Trigonal La2SnBr2 from first principles

This crystal was modelled from La2SiBr2 (P-3m1; itself a constructed crystal) by replacing Si by Sn.

We optimised the atoms and lattice with plane-wave rev-vdW-DF2 in VASP, keeping the symmetry. We then ran G0W0@HSE06 (VASP) and LDA+SOC (GPAW) on the result.

Computing times, on virtual CPUs of a shared AMD EPYC server
Method | k-points | One run
rev-vdW-DF2 (VASP) | 7×7×3 | not given
LDA+SOC (GPAW) | 7×7×3 | 2.4 min on 2 CPUs
r2SCAN+D3(BJ) (VASP) | 7×7×3 | not given
MVS (VASP) | 7×7×3 | not given
HSE12s (VASP) | 4×4×2 | not given
HSE06+D3(BJ) (VASP) | 4×4×2 | not given
G0W0@HSE06 (VASP) | 4×4×2 | not given
evGW0@r2SCAN (VASP) | 4×4×2 | not given
One run is the wall time to compute the 5-atom cell from scratch, at fixed geometry with those k-points, plus any analysis of its bands, orbitals and charges, which differs between methods. Semilocal runs correct the energies, forces and stresses of HSE06+D3(BJ) (VASP) for a coarse k-mesh, and a single run's time leaves them out.

The G0W0@HSE06 gap is rough, as its basis and k-mesh aren't fully converged. The formation energy's elemental references include the Br2 molecule.

Property | Method and value
Band gap (eV) | rev-vdW-DF2 gives 0.18, G0W0@HSE06 gives 0.50, LDA+SOC gives 0.03
Formation energy (eV/atom) | rev-vdW-DF2 gives −1.604
Volume per atom (Å³) | rev-vdW-DF2 gives 34.94
Bulk modulus (GPa) | rev-vdW-DF2 gives 24

The self-consistent evGW0@r2SCAN in the program VASP gives a band gap of 0.37 eV. The machine-learned potential PET-OMAD-S+D3(BJ) has no result, as it relaxes the crystal to another structure.

At 0 K, rev-vdW-DF2 finds no imaginary vibration at the zone centre.

data_La2SnBr2
_symmetry_space_group_name_H-M 'P-3m1'
_symmetry_Int_Tables_number 164
_cell_length_a 4.565
_cell_length_b 4.565
_cell_length_c 9.681
_cell_angle_alpha 90
_cell_angle_beta 90
_cell_angle_gamma 120
loop_
_atom_site_label
_atom_site_fract_x
_atom_site_fract_y
_atom_site_fract_z
Sn1 0 0 0
Br1 0.6667 0.3333 0.3571
La1 0.3333 0.6667 0.1883